Relaxed structures: Fm-3m YB12(110) on Fm-3m PbS(110)

2 cells of YB12(110) on 3 of PbS(110), with [001] along [1-1-2]; the film is strained by −2.8% and −2.8% in the plane and +0.6% along its normal. The learned potential PET-MAD placed the film on the substrate, for up to three pairs of terminations. DFT then relaxed up to 6 Å on each side of the interface, with the rest of the substrate held and the rest of the film rigid, and the same atoms of each slab alone.

The interface (96 B, 33 Pb, 33 S and 8 Y atoms), relaxed in r2SCAN+rVV10:
170
Lattice="4.2033 5.9444 0 -8.4066 5.9444 0 0 0 46.08" pbc="T T F"
Pb 0.002 0.223 6.585
Pb -4.202 6.167 6.585
Pb 0.002 6.167 6.585
S -0.003 2.885 6.66
S -4.206 8.829 6.66
S -0.003 8.829 6.66
S -6.305 5.978 8.435
S -2.101 5.978 8.435
S 2.102 5.978 8.435
Pb -2.104 3.016 8.503
Pb 2.099 3.016 8.503
Pb -2.104 8.96 8.503
Pb -0.002 0.081 10.805
S 0.002 2.871 10.833
Pb -4.205 6.025 10.805
Pb -0.002 6.025 10.805
S -4.201 8.815 10.833
S 0.002 8.815 10.833
Pb -2.102 2.972 12.828
Pb 2.102 2.972 12.828
S -6.305 5.944 12.828
S -2.102 5.944 12.828
S 2.102 5.944 12.828
Pb -2.102 8.917 12.828
Pb 0 0 14.93
S -4.203 2.972 14.93
S 0 2.972 14.93
Pb -4.203 5.944 14.93
Pb 0 5.944 14.93
S -4.203 8.917 14.93
Pb -2.102 2.972 17.032
Pb 2.102 2.972 17.032
S -6.305 5.944 17.032
S -2.102 5.944 17.032
S 2.102 5.944 17.032
Pb -2.102 8.917 17.032
Pb 0 0 19.133
S -4.203 2.972 19.133
S 0 2.972 19.133
Pb -4.203 5.944 19.133
Pb 0 5.944 19.133
S -4.203 8.917 19.133
Pb -2.102 2.972 21.235
Pb 2.102 2.972 21.235
S -6.305 5.944 21.235
S -2.102 5.944 21.235
S 2.102 5.944 21.235
Pb -2.102 8.917 21.235
Pb -0.008 5.939 23.338
S -0.142 2.937 23.412
Pb -8.32 5.966 23.354
Pb -4.14 5.958 23.396
S -0.122 8.898 23.398
S -4.264 8.927 23.522
S -6.118 5.866 25.339
S -1.965 5.866 25.281
Pb -2.174 3.109 25.419
Pb -2.113 8.985 25.441
S 1.991 5.891 25.487
Pb 2.088 2.986 25.559
Pb 0.033 0.231 27.317
Pb 0.335 5.829 27.741
Pb -3.751 6.538 27.685
S -4.591 9.27 27.744
S -0.396 3.091 27.76
S -4.48 3.251 27.944
B -5.473 9.356 29.491
B -0.735 3.2 29.638
B 0.314 8.642 29.623
B -1.384 9.2 29.599
B 1.801 4.754 29.702
B -4.976 6.19 29.737
B 2.809 6.212 29.68
B -1.504 6.364 29.706
B -2.408 7.731 29.694
B -4.002 11.712 29.84
B -2.438 3.151 30.317
B -1.313 4.802 30.284
B -6.646 6.129 30.275
B -5.486 7.841 30.287
B -1.246 1.813 30.483
B 0.378 4.159 30.518
B -5.466 4.772 30.49
B -3.832 7.13 30.526
B -0.907 7.794 30.518
B 3.244 4.82 30.585
B 0.234 2.511 31.097
B -4.002 5.472 31.155
B -2.635 4.51 31.31
B -6.827 7.498 31.273
Y -3.246 9.419 31.422
Y 1.005 6.417 31.479
B -1.115 1.944 32.233
B -2.514 3.016 32.222
B -5.371 4.889 32.236
B -1.149 4.925 32.197
B -6.718 6.031 32.237
B -5.395 7.883 32.226
B 0.31 3.955 32.259
B 3.155 4.869 32.309
B -3.883 6.967 32.269
B -1.016 7.86 32.258
B -5.246 6.373 33.148
B -1.118 6.356 33.138
B 3.093 6.437 33.146
B -2.504 7.439 33.134
B -1.141 9.388 33.135
B -1.066 3.418 33.154
B 1.674 4.428 33.162
B 0.351 8.447 33.15
B -5.341 9.306 33.162
B -3.849 11.424 33.154
B -3.905 9.882 34.04
Y 0.988 1.965 34.063
Y -3.21 4.938 34.05
B 1.675 5.939 34.071
B 0.306 6.907 34.054
B -2.539 8.915 34.084
B -1.1 3.441 34.903
B 1.656 4.398 34.927
B -5.303 6.413 34.903
B -1.124 6.36 34.927
B 3.119 6.467 34.928
B -2.547 7.37 34.927
B 0.343 8.434 34.926
B -5.327 9.332 34.927
B -1.084 9.439 34.928
B -3.86 11.406 34.926
B -1.063 1.956 35.83
B -2.516 2.987 35.827
B 0.313 3.899 35.828
B -5.266 4.928 35.83
B -1.144 4.926 35.828
B 3.104 4.927 35.767
B -6.719 5.959 35.827
B -3.89 6.871 35.828
B -5.348 7.899 35.828
B -1.1 7.899 35.767
Y 1.002 6.413 36.661
Y -3.202 9.385 36.661
B 0.299 2.45 36.862
B -2.506 4.434 36.863
B -3.904 5.423 36.862
B -6.709 7.406 36.863
B 3.103 4.925 37.426
B -1.1 7.897 37.426
B -1.164 1.844 37.663
B -2.589 2.853 37.661
B 0.385 4.032 37.662
B -5.367 4.816 37.663
B -1.044 5.04 37.664
B -6.793 5.825 37.661
B -3.818 7.004 37.662
B -5.247 8.012 37.664
B -1.101 3.441 38.375
B -5.304 6.413 38.375
B 1.79 4.593 38.523
B 2.984 6.275 38.525
B -0.982 6.552 38.527
B -2.413 7.565 38.523
B 0.209 8.235 38.52
B -1.22 9.247 38.525
B -5.185 9.524 38.527
B -3.994 11.207 38.52
Y 0.993 1.953 39.23
Y -3.211 4.925 39.23
B 1.643 5.963 39.542
B 0.354 6.869 39.545
B -2.56 8.936 39.542
B -3.85 9.841 39.545

The strained slab of Fm-3m YB12(110) alone (96 B and 8 Y atoms), relaxed in r2SCAN+rVV10:
104
Lattice="4.2033 5.9444 0 -8.4066 5.9444 0 0 0 23.04" pbc="T T F"
B 1.841 4.748 6.536
B 2.825 6.14 6.536
B -2.362 7.721 6.536
B -1.378 9.112 6.536
B -1.455 6.377 6.694
B 0.19 8.705 6.694
B -5.658 9.35 6.694
B -4.013 11.678 6.694
B -0.804 3.205 6.822
B -5.008 6.177 6.822
B -2.492 3.075 7.218
B -1.244 4.839 7.218
B -6.695 6.047 7.218
B -5.448 7.811 7.218
B -1.245 1.722 7.326
B 0.447 4.114 7.325
B -5.448 4.694 7.326
B -3.756 7.086 7.325
B 3.263 4.787 7.549
B -0.941 7.759 7.549
B 0.228 2.475 8.028
B -3.975 5.447 8.029
B -2.624 4.491 8.171
B -6.827 7.463 8.171
Y 0.98 6.401 8.301
Y -3.223 9.373 8.301
B -1.176 1.893 9.134
B 0.308 3.993 9.133
B -5.379 4.865 9.134
B -3.895 6.965 9.133
B -2.517 3.051 9.171
B -1.231 4.87 9.172
B -6.72 6.023 9.171
B -5.434 7.842 9.172
B 3.217 4.819 9.254
B -0.987 7.792 9.254
B -1.029 3.364 10.05
B 1.679 4.457 10.046
B -5.232 6.336 10.05
B 3.046 6.39 10.047
B -2.524 7.429 10.046
B -1.157 9.362 10.047
B -1.174 6.3 10.1
B 0.358 8.465 10.099
B -5.377 9.272 10.1
B -3.845 11.437 10.099
B 0.275 6.899 10.93
B -3.928 9.871 10.93
Y 0.979 1.944 10.961
Y -3.225 4.916 10.961
B 1.648 5.929 10.987
B -2.555 8.901 10.987
B -1.105 3.418 11.824
B 1.651 4.374 11.849
B -1.129 6.336 11.848
B -5.308 6.39 11.824
B 3.114 6.444 11.849
B -2.552 7.347 11.849
B 0.338 8.411 11.847
B -5.332 9.309 11.848
B -1.089 9.416 11.849
B -3.865 11.383 11.847
B -2.521 2.964 12.748
B 0.308 3.876 12.75
B -1.149 4.903 12.75
B 3.099 4.903 12.688
B -6.724 5.936 12.748
B -3.896 6.848 12.75
B -5.353 7.875 12.75
B -1.105 7.876 12.688
B -1.068 1.933 12.751
B -5.271 4.905 12.751
Y 0.997 6.389 13.582
Y -3.207 9.362 13.582
B 0.295 2.427 13.784
B -2.511 4.411 13.784
B -3.909 5.399 13.784
B -6.714 7.383 13.784
B 3.098 4.902 14.347
B -1.105 7.874 14.347
B -1.169 1.82 14.584
B -2.594 2.829 14.582
B 0.38 4.009 14.583
B -5.372 4.793 14.584
B -1.049 5.017 14.585
B -6.798 5.802 14.582
B -3.823 6.981 14.583
B -5.252 7.989 14.585
B -1.106 3.418 15.296
B -5.309 6.39 15.296
B 1.785 4.57 15.444
B 2.979 6.252 15.446
B -0.987 6.529 15.448
B -2.418 7.542 15.444
B 0.204 8.212 15.441
B -1.225 9.224 15.446
B -5.19 9.501 15.448
B -3.999 11.184 15.441
Y 0.988 1.929 16.152
Y -3.216 4.902 16.152
B 1.638 5.94 16.463
B 0.348 6.845 16.466
B -2.565 8.912 16.463
B -3.855 9.818 16.466

The interface (96 B, 33 Pb, 33 S and 8 Y atoms), relaxed in r2SCAN+rVV10:
170
Lattice="4.2033 5.9444 0 -8.4066 5.9444 0 0 0 46.08" pbc="T T F"
Pb 0.002 0.223 6.584
Pb -4.202 6.167 6.584
Pb 0.002 6.167 6.584
S -0.003 2.885 6.66
S -4.206 8.829 6.66
S -0.003 8.829 6.66
S -6.305 5.978 8.434
S -2.101 5.978 8.434
S 2.102 5.978 8.434
Pb -2.104 3.016 8.502
Pb 2.099 3.016 8.502
Pb -2.104 8.96 8.502
Pb -0.002 0.081 10.805
S 0.002 2.871 10.832
Pb -4.205 6.025 10.805
Pb -0.002 6.025 10.805
S -4.201 8.815 10.832
S 0.002 8.815 10.832
Pb -2.102 2.972 12.828
Pb 2.102 2.972 12.828
S -6.305 5.944 12.828
S -2.102 5.944 12.828
S 2.102 5.944 12.828
Pb -2.102 8.917 12.828
Pb 0 0 14.929
S -4.203 2.972 14.929
S 0 2.972 14.929
Pb -4.203 5.944 14.929
Pb 0 5.944 14.929
S -4.203 8.917 14.929
Pb -2.102 2.972 17.031
Pb 2.102 2.972 17.031
S -6.305 5.944 17.031
S -2.102 5.944 17.031
S 2.102 5.944 17.031
Pb -2.102 8.917 17.031
Pb 0 0 19.133
S -4.203 2.972 19.133
S 0 2.972 19.133
Pb -4.203 5.944 19.133
Pb 0 5.944 19.133
S -4.203 8.917 19.133
Pb -2.102 2.972 21.234
Pb 2.102 2.972 21.234
S -6.305 5.944 21.234
S -2.102 5.944 21.234
S 2.102 5.944 21.234
Pb -2.102 8.917 21.234
Pb -0.01 5.946 23.412
S 0.129 2.937 23.458
Pb -4.221 5.93 23.469
Pb -8.385 5.951 23.458
S -4.184 8.892 23.509
S -0.14 8.899 23.493
S -2.093 5.8 25.298
S 2.08 5.841 25.298
Pb 2.105 3.052 25.382
Pb -2.1 9.056 25.434
Pb -2.096 3.036 25.479
S -6.314 5.857 25.492
S -0.211 3.129 27.802
S -3.948 3.156 27.821
Pb -0.041 6.114 27.87
Pb -0.3 0.299 28.027
Pb -3.85 5.979 27.996
S -4.205 9.106 28.823
B -1.286 2.835 29.382
B -2.858 3.456 29.386
B -6.895 6.593 29.649
Y 1.786 4.176 29.676
B -5.656 5.636 29.654
Y -1.771 8.075 29.681
B -1.274 1.415 30.612
B -2.887 4.841 30.62
B 0.138 0.35 30.697
B -4.271 5.945 30.686
B -0.031 6.144 30.703
B 1.309 1.937 30.756
B -0.169 2.958 30.771
B -3.985 3.332 30.78
B -5.472 4.339 30.756
B -4.213 9.114 30.753
B -1.485 5.472 31.429
B 1.518 6.713 31.404
B -0.081 4.513 31.535
B -4.233 7.477 31.497
B 0.149 7.722 31.539
B -4.1 10.712 31.518
B -5.661 8.44 31.557
B -2.701 9.711 31.554
B -0.03 1.647 31.795
B -4.137 4.645 31.796
B -1.361 7.083 32.146
B 2.825 4.125 32.184
B 1.447 5.113 32.153
B -2.742 8.074 32.179
Y -6.27 6.108 32.494
Y -2.072 3.131 32.567
B 0.125 4.665 33.331
B -1.383 5.66 33.29
B 1.433 6.5 33.295
B -4.068 7.63 33.318
B -0.019 7.576 33.328
B -5.576 8.638 33.333
B -2.778 9.463 33.339
B -4.226 10.556 33.314
B 0 1.651 33.45
B -4.193 4.654 33.451
B -1.439 1.076 34.236
B 1.485 2.167 34.25
B 0.077 3.216 34.245
B -5.635 4.06 34.244
B -2.71 5.147 34.243
B -4.12 6.196 34.25
B 0.02 0.095 34.256
B -4.184 3.073 34.255
B 0.008 6.122 34.262
B -4.194 9.094 34.274
B -1.371 2.641 35.145
B -2.726 3.596 35.144
Y 2.156 4.603 35.146
B -5.574 5.613 35.145
B -6.929 6.569 35.144
Y -2.048 7.575 35.146
B 0.063 0.138 36.04
B -1.409 1.078 35.999
B 1.466 2.121 36.038
B -4.141 3.111 36.04
B 0.088 3.196 35.999
B -5.613 4.05 35.999
B -2.738 5.093 36.038
B -0.001 6.129 36.029
B -4.115 6.169 35.999
B -4.204 9.101 36.029
B -0.046 1.704 36.841
B -4.25 4.676 36.841
B 0.119 4.622 36.919
B -1.375 5.54 36.937
B 1.46 6.516 36.916
B -4.084 7.594 36.919
B 0.096 7.62 36.939
B -5.578 8.512 36.937
B -2.743 9.488 36.916
B -4.108 10.592 36.939
Y -2.048 3.115 37.727
Y -6.251 6.088 37.727
B 1.562 5.022 37.848
B -2.641 7.994 37.848
B -1.279 7.03 38.008
B -5.482 10.002 38.008
B -0.121 1.756 38.558
B -4.324 4.728 38.558
B -1.493 5.41 38.75
B 0.176 7.775 38.758
B -5.696 8.383 38.75
B -4.028 10.748 38.758
B 0.214 4.744 38.886
B 1.375 6.388 38.884
B -3.989 7.716 38.886
B -2.828 9.36 38.884
B 0.48 3.186 39.331
B -3.723 6.158 39.331
B 2.932 6.667 39.332
B -1.272 9.639 39.332
B -0.297 6.337 39.363
B -4.5 9.309 39.363
B -3.881 3.379 39.528
B -2.901 4.758 39.526
B -8.085 6.351 39.528
B -7.105 7.73 39.526

The strained slab of Fm-3m YB12(110) alone (96 B and 8 Y atoms), relaxed in r2SCAN+rVV10:
104
Lattice="4.2033 5.9444 0 -8.4066 5.9444 0 0 0 23.04" pbc="T T F"
B -1.334 2.604 6.674
B -2.619 3.51 6.659
B -5.536 5.576 6.675
B -6.822 6.482 6.66
Y 2.134 4.609 6.761
Y -2.067 7.581 6.761
B -1.353 1.12 7.537
B 0.059 3.115 7.536
B -5.558 4.091 7.535
B -4.143 6.089 7.534
B 0.186 0.34 7.651
B 1.307 1.924 7.651
B -4.018 3.312 7.65
B -2.896 4.897 7.651
B -0.179 6.245 7.666
B -4.385 9.219 7.666
B 0.095 4.621 8.372
B 1.443 6.528 8.372
B -4.107 7.595 8.37
B -2.761 9.498 8.37
B -1.444 5.436 8.487
B 0.161 7.707 8.488
B -5.648 8.408 8.487
B -4.042 10.679 8.488
B -0.059 1.702 8.649
B -4.263 4.675 8.647
B -1.309 7.044 9.2
B -5.513 10.016 9.198
B 1.518 5.045 9.275
B -2.685 8.017 9.276
Y -2.052 3.111 9.419
Y -6.256 6.083 9.419
B -0.02 1.674 10.32
B -4.224 4.646 10.319
B 0.104 4.627 10.253
B -1.391 5.59 10.285
B 1.44 6.518 10.253
B -4.1 7.599 10.252
B 0.034 7.606 10.286
B -5.595 8.562 10.286
B -2.763 9.491 10.252
B -4.17 10.578 10.286
B 0.037 0.124 11.182
B -1.436 1.095 11.175
B 1.461 2.135 11.181
B -4.165 3.096 11.181
B 0.055 3.202 11.175
B -5.639 4.067 11.175
B -2.743 5.107 11.18
B -0.008 6.124 11.205
B -4.149 6.174 11.175
B -4.211 9.096 11.205
B -1.373 2.632 12.079
B -2.728 3.588 12.078
Y 2.153 4.594 12.08
B -5.576 5.604 12.079
B -6.931 6.56 12.078
Y -2.05 7.566 12.08
B -1.411 1.069 12.933
B 0.086 3.188 12.933
B -5.615 4.041 12.933
B -4.117 6.16 12.933
B 0.061 0.13 12.974
B 1.464 2.112 12.972
B -4.143 3.102 12.974
B -2.74 5.084 12.972
B -0.003 6.12 12.963
B -4.206 9.092 12.963
B -0.048 1.695 13.775
B -4.252 4.667 13.775
B 0.117 4.614 13.852
B -1.377 5.532 13.87
B 1.458 6.507 13.85
B -4.086 7.586 13.852
B 0.094 7.611 13.872
B -5.58 8.504 13.87
B -2.746 9.479 13.85
B -4.11 10.583 13.872
Y -2.05 3.107 14.661
Y -6.253 6.079 14.661
B 1.56 5.013 14.782
B -2.643 7.985 14.782
B -1.281 7.022 14.942
B -5.484 9.994 14.942
B -0.123 1.747 15.492
B -4.326 4.719 15.492
B -1.495 5.402 15.684
B 0.174 7.767 15.692
B -5.698 8.374 15.684
B -4.03 10.739 15.692
B 0.212 4.735 15.819
B 1.373 6.379 15.818
B -3.992 7.707 15.819
B -2.83 9.351 15.818
B 0.478 3.177 16.265
B -3.725 6.149 16.265
B -0.299 6.328 16.297
B 2.929 6.658 16.266
B -4.502 9.3 16.297
B -1.274 9.63 16.266
B -3.883 3.37 16.462
B -2.903 4.749 16.46
B -8.087 6.342 16.462
B -7.107 7.721 16.46

The interface (96 B, 33 Pb, 33 S and 8 Y atoms), relaxed in r2SCAN+rVV10:
170
Lattice="4.2033 5.9444 0 -8.4066 5.9444 0 0 0 48" pbc="T T F"
Pb 0.002 0.223 7.124
Pb -4.202 6.167 7.124
Pb 0.002 6.167 7.124
S -0.003 2.885 7.199
S -4.206 8.829 7.199
S -0.003 8.829 7.199
Pb -2.104 3.016 9.042
Pb 2.099 3.016 9.042
S -6.305 5.978 8.974
S -2.101 5.978 8.974
S 2.102 5.978 8.974
Pb -2.104 8.96 9.042
Pb -0.002 0.081 11.345
Pb -4.205 6.025 11.345
Pb -0.002 6.025 11.345
S 0.002 2.871 11.373
S -4.201 8.815 11.373
S 0.002 8.815 11.373
Pb -2.102 2.972 13.368
Pb 2.102 2.972 13.368
S -6.305 5.944 13.368
S -2.102 5.944 13.368
S 2.102 5.944 13.368
Pb -2.102 8.917 13.368
Pb 0 0 15.469
S -4.203 2.972 15.469
S 0 2.972 15.469
Pb -4.203 5.944 15.469
Pb 0 5.944 15.469
S -4.203 8.917 15.469
Pb -2.102 2.972 17.571
Pb 2.102 2.972 17.571
S -6.305 5.944 17.571
S -2.102 5.944 17.571
S 2.102 5.944 17.571
Pb -2.102 8.917 17.571
Pb 0 0 19.673
S -4.203 2.972 19.673
S 0 2.972 19.673
Pb -4.203 5.944 19.673
Pb 0 5.944 19.673
S -4.203 8.917 19.673
Pb -2.102 2.972 21.774
Pb 2.102 2.972 21.774
S -6.305 5.944 21.774
S -2.102 5.944 21.774
S 2.102 5.944 21.774
Pb -2.102 8.917 21.774
S 0.103 2.996 23.933
Pb -4.2 5.885 23.889
Pb 4.064 5.881 23.924
Pb 0.044 5.948 24.024
S -4.131 8.909 24.028
S -4.164 2.974 24.106
S -6.429 6.164 25.691
S -2.035 5.954 25.912
Pb -1.871 2.796 26.04
Pb 2.02 2.919 25.995
S 2.116 6.002 25.99
Pb -2.12 8.647 25.958
Pb -4.896 5.508 27.766
S -3.634 2.596 28.335
S 0.266 2.598 28.542
Pb -4.596 10.514 28.63
S -3.425 7.574 28.755
Pb -1.192 5.997 29.02
B -6.703 5.866 29.421
B 0.332 0.981 29.515
B -4.046 3.739 29.776
B -2.614 2.77 29.868
B 3.13 6.351 30.366
B -2.701 4.245 30.639
B -1.284 9.577 30.585
B -6.874 6.63 30.794
B 1.816 7.293 30.753
B -2.553 10.633 30.76
Y -4.328 6.326 31.024
Y -0.376 3.038 31.231
B 2.918 4.858 31.244
B 0.146 6.906 31.216
B -1.189 7.933 31.181
B -4.078 9.865 31.251
B 2.954 6.577 32.111
B 1.616 4.408 32.243
B -2.614 4.468 32.335
B 0.26 5.57 32.319
B -6.587 7.171 32.377
B 1.419 7.299 32.439
B -2.435 7.588 32.36
B -3.935 8.627 32.381
B -1.327 9.298 32.379
B -2.901 10.293 32.471
B 0.132 1.145 33.058
B 1.516 2.921 33.094
B -2.715 2.88 33.236
B -4.1 3.871 33.179
B -1.134 5.024 33.165
B -2.527 6.047 33.174
B -5.344 8.037 33.189
B 1.69 5.835 33.28
B -7.106 5.848 33.391
B -2.603 8.921 33.412
B -4.069 5.464 33.819
B -5.475 6.419 33.772
B 0.117 2.528 34.04
B -1.236 3.473 33.959
Y -0.502 7.407 34.113
Y -4.788 10.346 34.158
B 0.193 0.95 34.898
B 1.528 2.938 34.979
B -2.585 2.983 35.016
B -4.022 4.048 34.984
B -1.236 4.93 34.969
B -2.738 5.908 34.989
B 1.617 5.906 34.997
B -5.426 7.836 34.969
B -6.731 5.955 35.069
B -2.613 8.9 35.063
B -2.615 4.438 35.94
B 1.55 4.406 35.901
B 0.157 5.415 35.864
B 3.014 6.453 35.879
B -6.818 7.41 35.94
B -2.654 7.379 35.901
B 1.612 7.454 35.906
B -4.046 8.388 35.864
B -1.19 9.426 35.879
B -2.591 10.426 35.906
B 3.001 4.929 36.69
B 0.149 6.943 36.673
B -1.203 7.901 36.69
B -4.055 9.915 36.673
Y -0.517 2.952 36.774
Y -4.72 5.924 36.774
B 0.218 5.497 37.641
B -3.986 8.47 37.641
B -2.578 4.437 37.671
B 1.651 4.465 37.692
B 2.964 6.405 37.656
B -6.782 7.41 37.671
B -2.552 7.437 37.692
B 1.476 7.395 37.701
B -1.239 9.377 37.656
B -2.727 10.367 37.701
B 0.124 0.935 38.529
B -4.079 3.907 38.529
B -1.146 5.012 38.465
B -5.349 7.984 38.465
B -2.761 2.901 38.571
B 1.671 3.003 38.58
B -6.964 5.873 38.571
B 1.606 5.95 38.625
B -2.532 5.976 38.58
B -2.597 8.922 38.625
B -1.328 3.461 39.236
B -5.532 6.433 39.236
B 0.07 2.451 39.289
B -4.133 5.423 39.289
Y -0.562 7.446 39.463
Y -4.765 10.418 39.463
B -1.463 4.978 40.208
B -5.667 7.95 40.208
B 1.418 5.759 40.294
B -2.785 8.732 40.294
B 1.318 2.781 40.411
B -2.885 5.753 40.411
B -0.012 5.384 40.848
B -4.216 8.356 40.848
B 1.172 4.29 40.922
B -3.032 7.263 40.922

The strained slab of Fm-3m YB12(110) alone (96 B and 8 Y atoms), relaxed in r2SCAN+rVV10:
104
Lattice="4.2033 5.9444 0 -8.4066 5.9444 0 0 0 25.6" pbc="T T F"
B -7.313 5.954 7.382
B -3.943 3.834 7.506
B -4.298 10.743 7.461
B -2.743 10.218 7.71
B -2.912 2.543 7.795
B -1.303 9.431 7.805
B -0.551 0.42 8.011
B -2.574 4.194 8.103
B -7.244 7.266 8.157
B 2.226 7.278 8.27
Y -0.204 3.43 8.542
B 0.359 7.045 8.535
B -4.026 9.616 8.617
B 3.008 4.773 8.655
Y -4.74 5.951 8.73
B -1.164 7.833 8.651
B -2.503 7.377 9.617
B -2.523 10.328 9.61
B 0.379 5.723 9.701
B 2.993 6.243 9.749
B -3.954 8.332 9.689
B -1.121 9.371 9.666
B -2.329 4.293 9.802
B 1.81 4.596 9.775
B -6.979 7.57 9.791
B 1.532 7.277 9.901
B -3.976 3.986 10.543
B -6.738 5.874 10.503
B -2.575 5.935 10.527
B -5.333 7.88 10.547
B 1.762 3.086 10.631
B -1.033 5.109 10.567
B -2.551 8.872 10.643
B 0.185 0.782 10.667
B -2.7 2.856 10.723
B 1.685 5.911 10.832
B -1.14 3.461 11.149
B 0.247 2.449 11.152
B -3.981 5.454 11.432
B -5.344 6.382 11.407
Y -0.498 7.442 11.484
Y -4.597 10.314 11.488
B -3.925 3.932 12.347
B 0.237 1.063 12.409
B 1.547 2.927 12.393
B -2.426 2.979 12.438
B -1.133 4.874 12.359
B -6.747 5.927 12.361
B -2.586 5.914 12.379
B -5.367 7.867 12.367
B -2.542 8.886 12.371
B 1.664 5.913 12.462
B -2.546 4.432 13.33
B 1.618 4.4 13.291
B 0.225 5.409 13.254
B 3.082 6.447 13.269
B -6.75 7.404 13.33
B -2.585 7.372 13.291
B 1.68 7.448 13.296
B -3.978 8.382 13.254
B -1.121 9.419 13.269
B -2.523 10.42 13.296
B 3.069 4.923 14.08
B 0.217 6.937 14.063
B -1.134 7.895 14.08
B -3.986 9.909 14.063
Y -0.448 2.946 14.164
Y -4.651 5.918 14.164
B 0.286 5.491 15.03
B 3.033 6.399 15.046
B -3.917 8.463 15.03
B -1.171 9.371 15.046
B -2.51 4.431 15.061
B 1.719 4.459 15.082
B -6.713 7.404 15.061
B -2.484 7.431 15.082
B 1.544 7.389 15.091
B -2.659 10.361 15.091
B 0.193 0.929 15.919
B -4.011 3.901 15.919
B -1.078 5.006 15.855
B -5.281 7.978 15.855
B -2.692 2.894 15.961
B 1.74 2.997 15.97
B -6.896 5.867 15.961
B 1.674 5.944 16.015
B -2.464 5.97 15.97
B -2.529 8.916 16.015
B -1.26 3.455 16.626
B -5.463 6.427 16.626
B 0.139 2.445 16.679
B -4.064 5.417 16.679
Y -0.494 7.44 16.853
Y -4.697 10.412 16.853
B -1.395 4.972 17.598
B -5.598 7.944 17.598
B 1.487 5.753 17.684
B -2.716 8.726 17.684
B 1.387 2.775 17.801
B -2.817 5.747 17.801
B 0.056 5.378 18.238
B -4.147 8.35 18.238
B 1.24 4.284 18.312
B -2.963 7.257 18.312
